Relaxed point defects in Ag2HgGeTeSe3 (Cm)

Each is one defect in a periodic cell, named by the atoms that it adds and removes. Nearby atoms may have rearranged, and its site needn't be the most stable one. Unless it was free, the lattice is the bulk crystal's, which may come from another functional.

Ag in place of one Te atom (Ag13Ge6Hg6Se18Te5, charge -1), loosely relaxed in r2SCAN+rVV10:
48
Lattice="8.4717 -4.1739 -6.0052 4.3979 -8.3478 6.0854 -4.3979 -8.3478 -6.0854" pbc="T T T"
Hg 5.857 -11.969 -8.505
Se 4.182 -8.507 -7.795
Ag 3.815 -13.525 -7.602
Ag 4.345 -10.84 -6.469
Ag 4.292 -6.409 -6.345
Ag 8.527 -18.944 -5.919
Ag -0.032 -10.635 -5.946
Ag 4.444 -15.264 -5.452
Se 2.27 -10.323 -4.768
Se 6.368 -10.686 -4.684
Se 6.27 -6.019 -4.685
Se 6.276 -19.071 -4.567
Se 2.035 -14.761 -4.598
Se 2.268 -6.419 -4.603
Se -2.171 -10.364 -4.467
Se 6.624 -14.444 -4.419
Hg 6.096 -8.34 -3.435
Ge 2.148 -8.383 -3.267
Hg 6.168 -16.87 -3.067
Ge 10.5 -16.609 -3.119
Ge 6.283 -12.477 -3.091
Hg 1.922 -12.412 -3.102
Hg 10.525 -12.375 -2.965
Hg 1.867 -4.207 -2.958
Ge 6.306 -4.254 -2.947
Se 0.14 -8.408 -2.065
Se 8.531 -7.947 -1.812
Se 4.334 -12.59 -1.739
Se 4.222 -4.103 -1.74
Te -0.338 -12.496 -1.476
Te 4.082 -8.401 -1.518
Te 3.939 -16.662 -1.431
Te 8.247 -12.285 -1.366
Te -0.433 -4.242 -1.431
Ag 0.228 -10.095 -0.121
Ag 0.198 -6.706 -0.102
Ag 4.327 -6.044 -0.061
Ag 4.45 -10.682 0.035
Ag 8.64 -9.802 0.003
Ag 0.153 -1.978 0.093
Ag 4.484 -14.429 0.154
Se 2.215 -14.309 1.458
Se 2.227 -10.474 1.526
Se 2.151 -5.946 1.493
Se 6.515 -10.234 1.568
Ge 2.086 -3.969 2.885
Ge 6.332 -8.321 2.977
Se 4.436 -8.362 4.394

Ag in place of one Te atom (Ag13Ge6Hg6Se18Te5, charge -3), loosely relaxed in r2SCAN+rVV10:
48
Lattice="8.4717 -4.1739 -6.0052 4.3979 -8.3478 6.0854 -4.3979 -8.3478 -6.0854" pbc="T T T"
Hg 5.547 -12.208 -8.089
Se 4.072 -8.535 -7.866
Ag 2.891 -12.396 -6.879
Ag 4.847 -14.353 -6.37
Ag 4.289 -6.607 -6.161
Ag 0.113 -10.8 -6.052
Ag 4.65 -10.282 -6.054
Ag 8.656 -6.481 -5.734
Se 2.468 -14.267 -5.111
Se 6.241 -18.878 -4.727
Se 2.324 -10.258 -4.721
Se 2.176 -6.363 -4.578
Se 6.297 -5.994 -4.59
Se 6.634 -14.459 -4.496
Se -2.032 -10.592 -4.486
Se -2.271 -6.208 -4.467
Se 6.631 -10.589 -4.445
Hg 1.984 -12.519 -3.216
Ge 2.107 -8.31 -3.248
Hg 1.648 -3.961 -3.15
Hg 5.899 -16.768 -3.147
Ge 10.455 -16.765 -3.106
Ge 6.344 -12.547 -3.096
Ge 6.236 -4.015 -3.082
Hg 6.317 -8.142 -3.007
Hg 10.709 -12.548 -2.828
Se 0.074 -8.437 -2.091
Se 4.06 -4.047 -1.994
Se 4.391 -12.774 -1.773
Se 8.763 -8.143 -1.719
Te 3.766 -16.796 -1.451
Te -0.172 -12.615 -1.506
Te 4.011 -8.356 -1.461
Te 8.315 -12.527 -1.405
Te -0.462 -4.424 -1.425
Ag 0.286 -10.141 -0.174
Ag 4.531 -5.843 -0.183
Ag 4.32 -10.791 -0.143
Ag 0.34 -6.863 -0.055
Ag 0.113 -14.929 0.031
Ag 8.453 -10.12 -0.03
Ag 4.324 -14.659 0.192
Se 6.295 -10.159 1.447
Se 2.216 -10.643 1.529
Se 2.371 -6.178 1.471
Ge 6.091 -8.066 2.844
Ge 2.221 -4.202 2.854
Se 4.409 -8.688 4.613

Ag in place of one Hg atom (Ag13Ge6Hg5Se18Te6, charge -1), relaxed in r2SCAN+rVV10:
48
Lattice="8.4717 -4.1739 -6.0052 4.3979 -8.3478 6.0854 -4.3979 -8.3478 -6.0854" pbc="T T T"
Ag 6.079 -12.52 -9.165
Se 4.2 -8.349 -7.824
Te 3.868 -12.547 -7.536
Ag 4.301 -10.276 -6.07
Ag 4.322 -14.818 -6.036
Ag 0.018 -10.658 -6.012
Ag 4.327 -6.524 -5.998
Se 6.393 -18.959 -4.55
Se 2.115 -14.78 -4.58
Se 6.413 -14.41 -4.558
Se -2.175 -10.603 -4.577
Se 6.407 -10.602 -4.571
Se 2.129 -10.231 -4.57
Se 2.108 -6.44 -4.575
Se -2.159 -6.073 -4.558
Se 6.403 -6.045 -4.547
Ge 10.536 -16.688 -3.109
Hg 1.877 -12.496 -3.082
Ge 6.251 -12.5 -3.131
Ge 1.933 -8.336 -3.117
Hg 6.196 -8.326 -3.059
Ge 10.541 -8.322 -3.11
Hg 1.888 -4.18 -3.052
Ge 6.275 -4.155 -3.075
Hg 6.187 -16.686 -3.049
Hg 10.475 -12.509 -3.017
Se 4.31 -12.522 -1.775
Se -0.037 -8.335 -1.845
Se 4.298 -4.148 -1.764
Se 8.604 -8.36 -1.738
Te -0.362 -12.547 -1.454
Te -0.371 -4.183 -1.45
Te 3.935 -16.695 -1.433
Te 8.213 -12.557 -1.403
Te 3.947 -8.36 -1.438
Ag 0.141 -10.187 -0.055
Ag 4.397 -14.369 0.045
Ag 4.433 -10.674 0.047
Ag 8.719 -10.247 0.028
Ag 0.174 -6.532 -0.002
Ag 4.431 -6.034 0.002
Ag 0.154 -1.886 0.011
Ag 0.178 -14.838 0.057
Se 2.207 -10.591 1.473
Se 6.519 -10.243 1.521
Se 2.235 -6.081 1.487
Ge 6.351 -8.332 2.946
Se 4.42 -8.344 4.318

Hg in place of one Se atom (Ag12Ge6Hg7Se17Te6, charge +2), relaxed in r2SCAN+rVV10:
48
Lattice="8.4717 -4.1739 -6.0052 4.3979 -8.3478 6.0854 -4.3979 -8.3478 -6.0854" pbc="T T T"
Hg 6.045 -12.948 -8.945
Se 4.206 -8.075 -7.83
Te 3.865 -12.391 -7.407
Ag 8.233 -19.186 -6.309
Ag 4.35 -14.789 -6.07
Ag 4.333 -9.945 -6.11
Ag 0.206 -10.774 -5.975
Ag 4.258 -6.378 -5.85
Hg -2.253 -6.473 -4.804
Se 2.128 -14.776 -4.621
Se -2.089 -10.764 -4.627
Se 6.402 -10.629 -4.604
Se 6.387 -14.429 -4.506
Se 2.223 -10.24 -4.51
Se 2.013 -6.386 -4.485
Se 6.436 -6.057 -4.503
Se 6.492 -18.893 -4.437
Hg 10.328 -12.619 -3.225
Ge 10.542 -16.709 -3.111
Hg 1.88 -12.583 -3.083
Ge 6.235 -12.496 -3.118
Hg 6.135 -8.433 -3.086
Ge 1.932 -8.347 -3.099
Ge 6.295 -4.155 -3.071
Ge 10.539 -8.461 -3.044
Hg 1.801 -4.052 -3.045
Hg 6.128 -16.619 -2.9
Se 4.308 -4.122 -1.798
Se 4.297 -12.46 -1.742
Se -0.026 -8.309 -1.749
Se 8.581 -8.346 -1.732
Te -0.325 -12.507 -1.422
Te 8.258 -12.518 -1.416
Te 3.939 -8.295 -1.405
Te -0.406 -3.997 -1.416
Te 3.845 -16.811 -1.336
Ag 4.65 -14.479 -0.223
Ag 0.139 -6.313 -0.094
Ag 4.545 -10.582 0.037
Ag 8.909 -10.214 0.019
Ag 4.423 -5.952 0.004
Ag 0.115 -10.161 0.057
Ag 0.202 -1.71 0.146
Se 2.267 -10.684 1.361
Se 6.657 -10.239 1.473
Se 2.226 -6.13 1.46
Ge 6.372 -8.337 2.889
Se 4.366 -8.561 4.125

Hg in place of one Se atom (Ag12Ge6Hg7Se17Te6, charge -2), loosely relaxed in r2SCAN+rVV10:
48
Lattice="8.4717 -4.1739 -6.0052 4.3979 -8.3478 6.0854 -4.3979 -8.3478 -6.0854" pbc="T T T"
Te 4.24 -12.655 -8.049
Se 4.268 -8.316 -7.82
Ag 4.381 -10.542 -6.428
Ag 3.961 -14.541 -6.135
Ag -0.011 -10.975 -6.022
Ag 4.434 -6.46 -5.998
Ag 8.255 -15.05 -5.399
Ag 8.231 -9.955 -5.299
Se 2.213 -10.241 -4.937
Se 2.067 -6.535 -4.877
Se 6.414 -18.908 -4.656
Se 6.536 -6.055 -4.653
Se 1.887 -14.754 -4.626
Se -2.101 -10.509 -4.555
Se -2.216 -6.19 -4.529
Se 6.008 -14.459 -4.443
Se 5.996 -10.503 -4.349
Ge 1.551 -8.428 -3.368
Hg 1.985 -4.339 -3.403
Hg 2.096 -12.309 -3.342
Ge 6.386 -4.147 -3.202
Ge 6.169 -12.499 -3.083
Hg 10.475 -12.469 -3.142
Ge -2.225 -12.368 -3.135
Hg 6.217 -16.828 -2.956
Hg 6.28 -8.033 -2.733
Hg -1.225 -8.295 -2.545
Se 4.329 -4.186 -2.001
Se 4.256 -12.538 -1.691
Te 3.735 -8.266 -1.696
Te -0.116 -12.429 -1.589
Se 8.732 -8.329 -1.637
Te -0.191 -4.335 -1.603
Te 3.862 -16.882 -1.484
Te 8.226 -12.536 -1.49
Hg 0.581 -8.301 -0.279
Ag 4.241 -6.033 -0.159
Ag 0.181 -14.745 -0.068
Ag 4.224 -14.555 -0.059
Ag 4.279 -10.42 -0.141
Ag 0.287 -2.051 -0.093
Ag 8.619 -10.293 0.097
Se 6.357 -10.222 1.412
Se 2.208 -10.649 1.511
Se 2.198 -5.952 1.537
Ge 2.124 -12.608 2.876
Ge 6.298 -8.336 2.887
Se 4.401 -8.384 4.319

Hg in place of one Se atom (Ag12Ge6Hg7Se17Te6, charge -4), relaxed in r2SCAN+rVV10:
48
Lattice="8.4717 -4.1739 -6.0052 4.3979 -8.3478 6.0854 -4.3979 -8.3478 -6.0854" pbc="T T T"
Hg 5.601 -11.977 -9.949
Ge 1.879 -12.469 -8.983
Ge 5.978 -8.598 -8.932
Te 3.924 -12.502 -7.422
Te -0.512 -8.727 -7.417
Se 4.095 -8.103 -7.445
Ag 4.497 -14.872 -6.086
Ag 4.375 -10.222 -5.985
Ag 0.24 -11.277 -5.818
Ag 4.37 -6.243 -5.615
Se 6.567 -10.555 -4.59
Se 2.297 -14.689 -4.508
Se 6.504 -14.455 -4.483
Se -1.901 -10.692 -4.385
Se 2.231 -10.364 -4.405
Se 6.603 -5.981 -4.385
Se 6.559 -18.874 -4.315
Se 2.084 -6.407 -4.338
Hg 0.941 -4.029 -3.556
Hg 10.306 -12.549 -3.171
Ge 6.318 -12.451 -3.132
Ge 10.603 -8.445 -3.055
Hg 6.024 -8.332 -3.128
Ge 1.941 -8.41 -3.02
Hg 1.933 -12.553 -2.876
Hg 6.225 -16.566 -2.808
Se -0.127 -8.35 -1.894
Se 4.178 -4.261 -1.888
Se 8.598 -8.389 -1.788
Se 4.471 -12.579 -1.633
Te -0.349 -12.709 -1.285
Te 8.256 -12.442 -1.324
Te 3.928 -8.448 -1.268
Te -0.529 -3.96 -1.126
Ag 4.942 -14.827 -0.304
Ag 0.313 -6.415 -0.234
Ag -0.053 -15.27 -0.093
Ag 0.214 -10.164 -0.1
Ag 4.64 -5.999 -0.001
Ag 9.011 -10.109 0.127
Ag 0.458 -1.633 0.229
Ag 4.37 -10.76 0.309
Hg 2.371 -13.848 0.442
Se 6.684 -10.114 1.418
Se 2.326 -6.152 1.445
Se 2.083 -10.688 1.65
Ge 6.469 -8.303 2.902
Se 4.44 -8.613 4.066

Hg in place of one Se atom (Ag12Ge6Hg7Se17Te6, charge +1, atomic moments summing to 0.7 μB), relaxed in r2SCAN+rVV10:
48
Lattice="8.4717 -4.1739 -6.0052 4.3979 -8.3478 6.0854 -4.3979 -8.3478 -6.0854" pbc="T T T"
Hg 6.053 -12.942 -8.945
Se 4.226 -8.068 -7.786
Te 3.857 -12.365 -7.429
Ag 8.206 -19.228 -6.364
Ag 4.36 -14.754 -6.095
Ag 4.337 -9.945 -6.074
Ag 0.209 -10.782 -5.974
Ag 4.246 -6.341 -5.825
Hg -2.294 -6.584 -4.893
Se 2.142 -14.749 -4.627
Se -2.081 -10.764 -4.625
Se 6.403 -10.633 -4.594
Se 6.376 -14.424 -4.497
Se 2.213 -10.24 -4.498
Se 1.995 -6.365 -4.472
Se 6.445 -6.052 -4.507
Se 6.513 -18.89 -4.445
Hg 10.302 -12.633 -3.231
Ge 6.227 -12.496 -3.103
Ge 10.549 -8.46 -3.054
Hg 6.147 -8.421 -3.085
Ge 1.929 -8.334 -3.103
Ge 6.29 -4.148 -3.087
Hg 1.89 -12.583 -3.044
Hg 1.774 -4.029 -2.997
Hg 6.211 -16.62 -2.853
Se 4.309 -4.127 -1.809
Se 4.297 -12.451 -1.711
Se -0.02 -8.306 -1.74
Se 8.593 -8.331 -1.739
Te 3.868 -16.827 -1.388
Te -0.335 -12.512 -1.407
Te 8.24 -12.481 -1.412
Te 3.936 -8.293 -1.421
Te -0.436 -4.003 -1.39
Ag 4.648 -14.512 -0.235
Ag 0.142 -6.308 -0.079
Ag 8.92 -10.189 0.034
Ag 4.43 -5.959 0.004
Ag 4.53 -10.565 0.074
Ag 0.109 -10.158 0.072
Ag 0.215 -1.693 0.138
Se 2.249 -10.678 1.377
Se 6.662 -10.238 1.465
Se 2.232 -6.133 1.464
Ge 2.06 -12.621 2.852
Ge 6.378 -8.328 2.864
Se 4.368 -8.594 4.068

Hg in place of one Te atom (Ag12Ge6Hg7Se18Te5, charge -2), relaxed in r2SCAN+rVV10:
48
Lattice="8.4717 -4.1739 -6.0052 4.3979 -8.3478 6.0854 -4.3979 -8.3478 -6.0854" pbc="T T T"
Hg 5.441 -12.371 -8.242
Se 4.119 -8.526 -7.946
Hg 3.003 -12.721 -6.462
Ag 4.228 -6.532 -6.325
Ag 4.599 -10.396 -6.234
Ag 0.122 -10.832 -5.957
Ag 4.482 -15.082 -5.766
Se 6.209 -18.997 -4.829
Se 6.265 -6.062 -4.748
Se 6.55 -10.611 -4.553
Se 2.336 -10.175 -4.649
Se 2.187 -6.393 -4.632
Se -2.2 -6.096 -4.586
Se 2.116 -14.913 -4.481
Se 6.614 -14.424 -4.517
Se -2.059 -10.479 -4.53
Hg 6.052 -16.872 -3.273
Hg 6.117 -8.243 -3.265
Hg 1.965 -12.439 -3.189
Ge 2.063 -8.277 -3.177
Ge 6.459 -4.154 -3.155
Ge 6.326 -12.513 -3.115
Hg 10.61 -12.434 -3.009
Hg 1.86 -4.254 -2.942
Se 0.008 -8.302 -2.082
Se 8.607 -8.005 -1.894
Se 4.294 -4.085 -1.943
Se 4.378 -12.599 -1.773
Te -0.264 -12.494 -1.516
Te -0.454 -4.287 -1.459
Te 3.989 -16.802 -1.425
Te 8.31 -12.39 -1.422
Te 4.023 -8.262 -1.439
Ag 0.261 -10.036 -0.208
Ag 4.403 -10.634 -0.065
Ag 8.468 -9.864 -0.105
Ag 0.321 -6.731 -0.068
Ag 4.591 -5.82 -0.066
Ag 0.111 -14.768 0.032
Ag 4.375 -14.5 0.078
Ag 0.19 -2.108 0.168
Se 2.322 -6.023 1.442
Se 2.206 -10.532 1.475
Se 6.442 -10.328 1.543
Ge 2.038 -12.525 2.819
Ge 2.16 -4.058 2.842
Ge 6.321 -8.476 3.044
Se 4.439 -8.476 4.478

Hg in place of one Ag atom (Ag11Ge6Hg7Se18Te6, charge +1), loosely relaxed in r2SCAN+rVV10:
48
Lattice="8.4717 -4.1739 -6.0052 4.3979 -8.3478 6.0854 -4.3979 -8.3478 -6.0854" pbc="T T T"
Hg 6.065 -12.636 -9.041
Se 4.199 -8.372 -7.826
Te 3.808 -12.542 -7.47
Ag 4.332 -14.87 -6.023
Ag 0.057 -10.702 -6.04
Ag 4.346 -10.233 -6.038
Ag 4.326 -6.549 -5.995
Se 2.098 -14.782 -4.609
Se 6.406 -14.393 -4.563
Se -2.163 -10.655 -4.62
Se 6.427 -10.605 -4.557
Se 2.134 -10.228 -4.601
Se 2.098 -6.437 -4.599
Se -2.14 -6.116 -4.556
Se 6.416 -6.08 -4.563
Se 6.388 -18.931 -4.534
Ge 1.956 -8.334 -3.158
Ge 10.53 -16.666 -3.089
Hg 1.956 -12.519 -3.143
Ge 6.249 -12.495 -3.115
Hg 6.155 -8.35 -3.057
Ge 10.512 -8.384 -3.11
Hg 1.883 -4.169 -3.102
Ge 6.268 -4.187 -3.13
Hg 6.187 -16.595 -3.014
Hg 10.391 -12.496 -3.037
Se 4.308 -12.506 -1.764
Se 0.016 -8.35 -1.799
Se 4.311 -4.151 -1.811
Se 8.589 -8.367 -1.749
Te -0.321 -12.401 -1.515
Te -0.356 -4.221 -1.473
Te 3.93 -16.734 -1.419
Te 8.199 -12.572 -1.376
Te 3.917 -8.369 -1.435
Hg 0.163 -14.727 -0.058
Ag 4.435 -6.033 -0.054
Ag 4.42 -14.405 -0.022
Ag 4.476 -10.664 0.043
Ag 8.727 -10.249 0.014
Ag 0.173 -6.52 0.027
Ag 0.144 -1.931 0.001
Ag 0.172 -10.133 0.068
Se 2.264 -10.6 1.484
Se 6.539 -10.227 1.514
Se 2.271 -6.102 1.471
Ge 6.383 -8.319 2.934
Se 4.408 -8.388 4.298

Hg in place of one Ge atom (Ag12Ge5Hg7Se18Te6, charge -2), loosely relaxed in r2SCAN+rVV10:
48
Lattice="8.4717 -4.1739 -6.0052 4.3979 -8.3478 6.0854 -4.3979 -8.3478 -6.0854" pbc="T T T"
Hg 6.158 -12.493 -8.811
Se 4.197 -8.384 -7.774
Te 3.728 -12.672 -7.513
Ag -0.016 -11.016 -6.173
Ag 4.322 -10.377 -6.108
Ag 4.37 -14.964 -5.98
Ag 4.393 -6.477 -6.032
Ag 8.548 -10.568 -5.875
Se 2.061 -6.225 -4.894
Se 2.048 -10.305 -4.835
Se 6.47 -6.081 -4.594
Se 6.411 -18.919 -4.525
Se 2.23 -14.72 -4.456
Se 6.399 -14.431 -4.473
Se -2.084 -10.542 -4.544
Se 6.33 -10.54 -4.487
Se -2.186 -6.103 -4.518
Hg 1.703 -4.234 -3.305
Hg 10.48 -12.424 -3.168
Hg 1.877 -12.253 -3.177
Hg 1.977 -8.218 -3.178
Ge 6.204 -4.183 -3.167
Ge 10.523 -16.675 -3.072
Ge 6.224 -12.472 -3.102
Hg 6.139 -16.667 -2.928
Hg 6.131 -8.252 -2.915
Se 4.2 -4.378 -1.962
Se 4.269 -12.467 -1.779
Se 8.646 -8.381 -1.765
Te -0.283 -12.642 -1.46
Te 8.285 -12.535 -1.484
Se -0.08 -8.329 -1.529
Te -0.35 -4.131 -1.468
Te 3.879 -16.847 -1.349
Te 4.012 -8.3 -1.242
Ag 4.242 -14.417 -0.108
Ag 0.094 -10.359 0.007
Ag 8.742 -10.267 0.025
Ag 0.254 -1.848 0.025
Ag 0.17 -14.957 0.066
Ag 4.487 -10.655 0.065
Ag 4.595 -5.957 0.11
Se 2.275 -5.961 1.416
Se 2.224 -10.625 1.464
Se 6.573 -10.204 1.532
Ge 2.135 -4.114 2.925
Ge 6.379 -8.314 2.954
Se 4.4 -8.38 4.254

Hg in place of one Ge atom (Ag12Ge5Hg7Se18Te6, charge -1, atomic moments summing to 0.7 μB), loosely relaxed in r2SCAN+rVV10:
48
Lattice="8.4717 -4.1739 -6.0052 4.3979 -8.3478 6.0854 -4.3979 -8.3478 -6.0854" pbc="T T T"
Hg 6.123 -12.509 -8.893
Se 4.203 -8.389 -7.786
Te 3.741 -12.647 -7.495
Ag 0.018 -10.943 -6.173
Ag 4.33 -10.346 -6.1
Ag 4.402 -6.475 -6.07
Ag 4.349 -14.938 -5.994
Se 2.094 -6.265 -4.865
Se 2.08 -10.345 -4.794
Se -2.085 -10.579 -4.555
Se 6.469 -6.09 -4.594
Se 6.417 -18.944 -4.516
Se 2.197 -14.758 -4.475
Se 6.37 -14.442 -4.453
Se 6.352 -10.572 -4.502
Se -2.177 -6.109 -4.546
Hg 1.698 -4.234 -3.334
Hg 1.841 -12.346 -3.195
Ge 6.21 -4.202 -3.15
Ge 10.532 -16.702 -3.073
Ge 6.219 -12.482 -3.082
Hg 10.45 -12.465 -3.149
Hg 1.983 -8.257 -3.145
Hg 6.138 -8.286 -2.989
Hg 6.14 -16.698 -2.943
Se 4.193 -4.329 -1.936
Se 4.248 -12.448 -1.774
Se 8.632 -8.368 -1.767
Se -0.115 -8.33 -1.561
Te -0.331 -4.147 -1.467
Te -0.292 -12.57 -1.428
Te 8.27 -12.512 -1.448
Te 3.894 -16.808 -1.331
Te 4.067 -8.28 -1.247
Ag 4.306 -14.38 -0.092
Ag 0.159 -14.9 0.025
Ag 8.762 -10.223 0.035
Ag 0.256 -1.845 0.019
Ag 4.479 -10.64 0.052
Ag 0.08 -10.274 0.063
Ag 0.096 -6.408 0.101
Ag 4.561 -5.916 0.09
Se 2.276 -5.997 1.444
Se 2.229 -10.64 1.469
Se 6.57 -10.21 1.528
Ge 2.128 -4.133 2.94
Ge 6.366 -8.335 2.979
Se 4.385 -8.373 4.274

Ge in place of one Te atom (Ag12Ge7Hg6Se18Te5, charge -2), loosely relaxed in r2SCAN+rVV10:
48
Lattice="8.4717 -4.1739 -6.0052 4.3979 -8.3478 6.0854 -4.3979 -8.3478 -6.0854" pbc="T T T"
Ge 1.971 -12.444 -9.014
Hg 5.623 -12.594 -8.397
Se 4.185 -8.289 -7.851
Ge 3.397 -12.464 -7.004
Ag 4.32 -14.714 -6.617
Ag 4.513 -10.346 -6.309
Ag 0.059 -10.721 -5.914
Ag 4.273 -6.528 -5.913
Se 2.293 -14.836 -4.742
Se 6.287 -14.403 -4.688
Se 2.273 -10.098 -4.679
Se 6.449 -10.572 -4.559
Se 2.002 -6.395 -4.6
Se 6.434 -18.939 -4.529
Se 6.39 -5.971 -4.516
Se -2.118 -10.531 -4.441
Se -2.194 -6.154 -4.412
Hg 1.969 -12.477 -3.429
Hg 6.137 -16.635 -3.159
Ge 6.265 -12.524 -3.193
Ge 10.53 -16.666 -3.114
Ge 1.932 -8.299 -3.124
Hg 1.826 -4.134 -3.085
Hg 10.566 -12.475 -3.017
Hg 6.304 -8.217 -3.048
Se 4.316 -12.566 -1.846
Se 8.741 -8.609 -1.763
Se -0.012 -8.359 -1.794
Se 4.233 -4.047 -1.832
Te -0.154 -12.599 -1.588
Te 3.934 -16.759 -1.456
Te 8.252 -12.61 -1.497
Te 3.993 -8.3 -1.482
Te -0.393 -4.205 -1.43
Ag 4.373 -10.677 -0.084
Ag 4.592 -5.918 -0.093
Ag 4.218 -14.428 0.009
Ag 0.087 -10.302 -0.039
Ag 0.237 -6.558 0.04
Ag 0.215 -14.834 0.061
Ag 8.665 -10.431 0.189
Ag 0.191 -1.995 0.15
Se 2.369 -6.087 1.422
Se 2.208 -10.583 1.45
Se 6.404 -10.219 1.494
Ge 6.308 -8.282 2.948
Ge 2.196 -4.191 2.87
Se 4.418 -8.435 4.41

Ge in place of one Te atom (Ag12Ge7Hg6Se18Te5, charge -1, atomic moments summing to 0.6 μB), loosely relaxed in r2SCAN+rVV10:
48
Lattice="8.4717 -4.1739 -6.0052 4.3979 -8.3478 6.0854 -4.3979 -8.3478 -6.0854" pbc="T T T"
Ge 1.956 -12.506 -9.054
Hg 5.618 -12.696 -8.802
Se 4.177 -8.389 -7.867
Ge 3.631 -12.468 -7.212
Ag 4.43 -14.682 -6.155
Ag 0.094 -10.712 -6.053
Ag 4.371 -10.256 -6.115
Ag 4.328 -6.541 -6.052
Se 6.355 -19.014 -4.577
Se 2.199 -14.809 -4.633
Se 6.475 -14.424 -4.57
Se -2.097 -10.601 -4.577
Se 6.444 -10.612 -4.572
Se 2.182 -10.226 -4.586
Se 2.111 -6.443 -4.605
Se -2.148 -6.142 -4.503
Se 6.394 -6.025 -4.544
Hg 6.129 -16.753 -3.154
Hg 1.896 -12.538 -3.168
Ge 10.545 -16.715 -3.123
Ge 6.277 -12.521 -3.134
Ge 1.941 -8.331 -3.133
Hg 6.129 -8.304 -3.129
Hg 1.866 -4.195 -3.079
Hg 10.513 -12.557 -3.013
Se -0.044 -8.312 -1.894
Se 4.329 -12.545 -1.791
Se 8.612 -8.26 -1.781
Se 4.263 -4.164 -1.808
Te -0.306 -12.565 -1.474
Te -0.374 -4.155 -1.453
Te 3.952 -16.724 -1.447
Te 8.246 -12.525 -1.4
Te 3.938 -8.315 -1.435
Ag 0.203 -10.171 -0.128
Ag 4.361 -14.405 0.037
Ag 4.458 -10.653 -0.028
Ag 8.687 -10.141 -0.014
Ag 0.208 -6.521 -0.044
Ag 4.481 -5.957 0.036
Ag 0.175 -14.838 0.104
Ag 0.176 -1.882 0.083
Se 2.23 -10.615 1.454
Se 6.511 -10.251 1.511
Se 2.255 -6.103 1.489
Ge 6.354 -8.34 2.945
Ge 2.11 -4.163 2.886
Se 4.44 -8.354 4.346

Ge in place of one Ag atom (Ag11Ge7Hg6Se18Te6, charge +1), loosely relaxed in r2SCAN+rVV10:
48
Lattice="8.4717 -4.1739 -6.0052 4.3979 -8.3478 6.0854 -4.3979 -8.3478 -6.0854" pbc="T T T"
Hg 6.083 -12.441 -9.069
Se 4.203 -8.337 -7.761
Te 3.816 -12.488 -7.493
Ag 4.314 -14.826 -6.067
Ag 0.119 -10.754 -6.094
Ag 4.285 -10.221 -5.959
Ag 4.31 -6.544 -5.884
Se 2.093 -14.786 -4.645
Se 6.368 -14.332 -4.589
Se 6.433 -10.554 -4.561
Se 2.032 -6.473 -4.573
Se 6.484 -5.981 -4.618
Se 6.422 -18.824 -4.518
Se -2.014 -10.597 -4.497
Se 2.097 -10.315 -4.501
Se -2.213 -5.94 -4.533
Hg 10.31 -12.483 -3.199
Ge 6.228 -12.44 -3.118
Ge 1.923 -8.372 -3.119
Ge 10.536 -8.385 -3.077
Hg 6.134 -8.255 -3.124
Hg 1.801 -4.156 -3.142
Ge 6.274 -4.119 -3.145
Ge 10.564 -16.56 -2.996
Hg 1.926 -12.624 -3.02
Hg 6.185 -16.4 -2.907
Se 4.295 -4.164 -1.873
Se 8.579 -8.337 -1.77
Se 4.312 -12.508 -1.728
Se 0.002 -8.432 -1.728
Te 3.868 -16.77 -1.434
Te -0.317 -12.754 -1.36
Te 8.211 -12.616 -1.426
Te 3.937 -8.385 -1.445
Te -0.321 -4.09 -1.378
Ag 8.874 -10.303 -0.133
Ag 4.44 -6.033 -0.102
Ag 4.332 -14.454 -0.003
Ag 0.109 -10.371 0.006
Ag 0.161 -6.487 -0.049
Ge 0.092 -15.161 0.08
Ag 4.524 -10.659 0.099
Ag 0.338 -1.73 0.079
Se 2.241 -10.611 1.431
Se 6.677 -10.283 1.43
Se 2.262 -6.045 1.427
Ge 6.373 -8.375 2.825
Se 4.355 -8.524 4.047
